Relaxed surfaces of TlBiSe2 (Fd-3m)

Miller indices refer to the conventional cell with roughly a = 12.3 Å. A slab's termination, or an adsorbate's site, needn't be the most stable one. Unless it was free, the lattice is the bulk crystal's, which may come from another functional.

A (100) slab (8 Bi, 16 Se and 8 Tl atoms), relaxed in r2SCAN+rVV10:
32
Lattice="8.7099 0 0 0 8.7099 0 0 0 23.9215" pbc="T T F"
Tl 6.532 2.129 7.216
Tl 6.532 6.581 7.216
Se 0.23 0 7.379
Se 4.125 0 7.379
Bi 2.177 2.083 7.54
Se 0.095 4.355 7.523
Se 4.26 4.355 7.523
Bi 2.177 6.627 7.54
Se 2.177 2.275 10.245
Se 2.177 6.435 10.245
Bi 4.444 4.355 10.276
Bi 8.621 4.355 10.276
Tl 4.429 0 10.436
Tl 8.636 0 10.436
Se 6.532 2.378 10.387
Se 6.532 6.332 10.387
Tl 2.177 2.251 13.486
Se 4.556 4.355 13.534
Se 8.509 4.355 13.534
Tl 2.177 6.459 13.486
Bi 6.532 2.267 13.646
Bi 6.532 6.443 13.646
Se 4.453 0 13.677
Se 8.612 0 13.677
Bi 0.095 0 16.381
Bi 4.26 0 16.381
Se 6.532 2.083 16.398
Se 6.532 6.627 16.398
Se 2.177 1.947 16.543
Se 2.177 6.763 16.543
Tl 0.048 4.355 16.705
Tl 4.307 4.355 16.705

A (210) slab (16 Bi, 32 Se and 16 Tl atoms), relaxed in r2SCAN+rVV10:
64
Lattice="12.3177 0 0 -6.1588 13.7716 0 0 0 24.3997" pbc="T T F"
Se 6.461 6.765 7.415
Tl 6.068 13.755 7.363
Se 3.129 0.111 7.495
Tl 3.289 6.854 7.501
Se 2.887 13.632 7.529
Bi 6.066 0.045 7.61
Se 0.144 6.678 7.675
Bi 9.111 6.863 7.71
Tl 6.149 9.629 8.427
Tl 9.178 2.752 8.549
Se 5.985 2.504 8.682
Se -2.931 9.375 8.69
Se 2.976 9.672 8.693
Bi 0.177 9.242 8.78
Bi 3.045 2.485 8.873
Se 0.064 2.72 8.961
Se 0 12.297 9.84
Bi 3.026 12.411 9.946
Tl -3.211 12.259 10.039
Tl 6.142 5.465 10.091
Bi 0.123 5.433 10.163
Se 9.339 5.722 10.184
Se 5.946 12.502 10.195
Se 2.957 5.358 10.296
Se -0.003 8.242 11.3
Se 9.331 1.269 11.357
Se 2.985 1.442 11.38
Se 6.363 8.424 11.43
Bi -0.169 1.334 11.465
Bi -3.15 8.33 11.491
Tl 3.191 8.351 11.474
Tl 6.188 1.281 11.576
Tl 0.029 11.114 12.824
Tl 9.349 4.043 12.925
Bi 3.008 4.065 12.908
Bi 5.99 11.06 12.934
Se 0.204 3.971 12.97
Se -3.174 10.952 13.02
Se 3.172 11.125 13.042
Se 6.156 4.152 13.099
Se 9.116 7.037 14.104
Se 3.18 6.673 14.216
Bi 6.282 6.961 14.237
Se 5.946 13.664 14.205
Tl -0.017 6.93 14.308
Tl 2.948 0.136 14.361
Bi 3.026 13.755 14.454
Se 6.159 0.098 14.56
Se 6.223 9.674 15.438
Bi -3.114 9.909 15.527
Bi 6.335 3.152 15.62
Se 9.135 2.722 15.706
Se 3.228 3.02 15.71
Se -0.174 9.89 15.717
Tl 3.019 9.643 15.851
Tl -0.01 2.765 15.972
Bi 2.953 5.532 16.69
Se 6.302 5.716 16.724
Bi -0.093 12.349 16.789
Tl 9.448 5.54 16.899
Se -3.03 12.284 16.905
Se 2.887 12.534 16.87
Se 0.302 5.629 16.985
Tl 6.068 12.411 17.037
